Relaxed structures: P21/c Ba3As14(010) on F-43m InP(110)

1 cell of Ba3As14(010) on 3 of InP(110), with [100] along [1-1-2]; the film is strained by +4.8% and +1.3% in the plane and −1.7% along its normal. The learned potential PET-MAD placed the film on the substrate, for up to three pairs of terminations. DFT then relaxed up to 6 Å on each side of the interface, with the rest of the substrate held and the rest of the film rigid, and the same atoms of each slab alone.

The interface (56 As, 12 Ba, 33 In and 33 P atoms), relaxed in r2SCAN+rVV10:
134
Lattice="4.162 5.886 0 -8.3241 5.886 0 0 0 64" pbc="T T F"
P -2.083 4.235 7.018
P 2.079 4.235 7.018
P -2.083 10.121 7.018
In -4.165 5.468 7.679
In -0.003 5.468 7.679
In -4.165 11.354 7.679
In -2.078 2.93 9.238
In -6.24 8.816 9.238
In -2.078 8.816 9.238
P 0.002 1.466 9.338
P -4.16 7.352 9.338
P 0.002 7.352 9.338
P -2.08 4.383 11.372
P 2.082 4.383 11.372
In -4.16 5.865 11.432
In 0.002 5.865 11.432
P -2.08 10.269 11.372
In -4.16 11.752 11.432
P 0 1.472 13.478
In -2.081 2.943 13.478
In 2.081 2.943 13.478
P -4.162 7.357 13.478
P 0 7.357 13.478
In -2.081 8.829 13.478
In 0 0 15.559
P -6.243 4.414 15.559
P -2.081 4.415 15.559
P 2.081 4.415 15.559
In -4.162 5.886 15.559
In 0 5.886 15.559
P 0 1.472 17.64
In -2.081 2.943 17.64
In 2.081 2.943 17.64
P -4.162 7.357 17.64
P 0 7.357 17.64
In -2.081 8.829 17.64
In 0 0 19.721
P -6.243 4.414 19.721
P -2.081 4.415 19.721
P 2.081 4.415 19.721
In -4.162 5.886 19.721
In 0 5.886 19.721
P 0 1.472 21.802
In -2.081 2.943 21.802
In 2.081 2.943 21.802
P -4.162 7.357 21.802
P 0 7.357 21.802
In -2.081 8.829 21.802
In -4.141 5.835 23.803
P -2.062 4.368 23.942
P 2.055 4.386 23.889
In 0.003 5.875 23.853
In 4.122 5.896 23.916
P -2.091 10.3 23.904
P -4.184 7.508 25.744
P 0.055 7.32 25.937
In 1.966 2.941 26.006
In -1.996 8.805 25.999
P -0.067 1.389 26.082
In -2.083 2.984 26.142
In -4.229 5.68 27.37
In 0.17 5.681 27.889
In -4.232 11.352 27.935
P -2.166 4.574 28.243
P -1.977 10.148 28.179
P 2.046 4.014 28.26
As 0.802 7.492 29.844
As -1.062 2.464 30.245
As 0.256 0.431 30.521
Ba -4.345 4.417 30.938
As 0.602 5.792 31.495
As 2.908 5.028 31.861
As -1.555 3.017 32.568
As -2.269 8.315 32.98
Ba -6.653 7.956 33.09
As 1.92 6.742 33.369
As -3.6 6.494 33.786
As -3.117 10.344 34.105
As -1.046 9.188 34.981
Ba -0.684 5.293 35.115
As -4.914 9.639 35.541
As 0.172 2.048 35.998
As -4.138 7.365 36.014
As -2.05 1.479 36.798
As -1.925 7.934 36.83
As -2.839 3.753 37.276
Ba -6.844 5.332 37.659
As 1.001 3.346 37.847
As -1.068 4.462 38.743
As 2.706 6.45 38.983
As -4.567 7.444 39.708
As -0.182 2.432 39.843
Ba -0.284 7.872 39.775
As -3.277 9.304 40.565
As -3.679 5.401 40.799
As -5.735 6.521 41.716
Ba 2.11 4.526 41.897
As -1.903 6.1 42.258
As 1.346 7.815 42.714
As -2.67 8.377 42.737
As -0.595 2.486 43.533
As -4.883 7.814 43.561
As -8.146 6.097 44.014
Ba -4.125 4.536 44.372
As 0.506 6.517 44.561
As 2.563 5.395 45.472
As -1.198 3.413 45.708
As -2.256 8.31 46.429
Ba -6.52 7.875 46.496
As 1.677 7.437 46.566
As -3.53 6.441 47.29
As -3.149 10.346 47.521
As -1.085 9.226 48.432
Ba -0.601 5.33 48.625
As -4.914 9.639 48.993
As 0.172 2.048 49.45
As -4.138 7.365 49.467
As -2.05 1.479 50.251
As -1.925 7.934 50.282
As -2.839 3.753 50.729
Ba -6.844 5.332 51.112
As 1.002 3.327 51.315
As -1.075 4.488 52.179
As 2.667 6.442 52.443
As -4.503 7.145 53.168
Ba -0.277 7.935 53.158
As -0.266 2.412 53.28
As -3.249 9.085 53.809
As -3.522 5.284 54.505
Ba 2.161 3.968 54.799
As -5.556 6.388 55.37
As -1.69 6.222 55.681
As -2.615 8.43 56.094
As -4.808 7.923 57.006

The strained slab of P21/c Ba3As14(010) alone (56 As and 12 Ba atoms), relaxed in r2SCAN+rVV10:
68
Lattice="4.162 5.886 0 -8.3241 5.886 0 0 0 40.96" pbc="T T F"
As -2.703 2.039 6.588
As -0.542 2.589 7.522
As -7.952 6.263 7.876
As 0.686 6.391 8.219
Ba -4.074 3.958 8.778
As 2.727 5.319 9.087
As -1.179 3.229 9.823
As -2.362 8.301 10.347
Ba -6.519 7.956 10.393
As 1.734 7.155 10.452
As -3.568 6.436 11.201
As -3.202 10.362 11.41
As -1.118 9.232 12.32
Ba -0.551 5.327 12.496
As -4.94 9.655 12.885
As 0.145 2.064 13.342
As -4.164 7.381 13.358
As -2.076 1.496 14.142
As -1.952 7.951 14.174
As -2.865 3.769 14.62
Ba -6.87 5.348 15.003
As 0.975 3.362 15.191
As -1.094 4.478 16.087
As 2.68 6.466 16.328
As -4.593 7.46 17.052
Ba -0.31 7.888 17.119
As -0.208 2.448 17.187
As -3.304 9.32 17.909
As -3.705 5.417 18.143
As -5.761 6.538 19.06
Ba 2.084 4.543 19.241
As -1.929 6.116 19.602
As 1.319 7.831 20.058
As -2.696 8.393 20.081
As -0.621 2.502 20.877
As -4.909 7.83 20.905
As 0.151 0.227 21.358
Ba -4.151 4.552 21.716
As 0.479 6.533 21.905
As 2.536 5.411 22.816
As -1.224 3.429 23.052
Ba -6.547 7.891 23.84
As -2.282 8.327 23.773
As 1.651 7.453 23.91
As -3.556 6.457 24.634
As -3.175 10.362 24.865
As -1.111 9.243 25.776
Ba -0.627 5.346 25.969
As -4.94 9.655 26.338
As 0.145 2.064 26.794
As -4.164 7.381 26.811
As -2.076 1.496 27.595
As -1.952 7.951 27.627
As -2.865 3.769 28.073
Ba -6.87 5.348 28.456
As 0.976 3.343 28.659
As -1.101 4.504 29.523
As 2.641 6.458 29.787
As -4.529 7.161 30.512
Ba -0.304 7.951 30.502
As -0.292 2.428 30.624
As -3.275 9.101 31.153
As -3.548 5.3 31.849
Ba 2.135 3.984 32.143
As -5.583 6.404 32.714
As -1.716 6.238 33.025
As -2.641 8.446 33.438
As -4.834 7.939 34.35
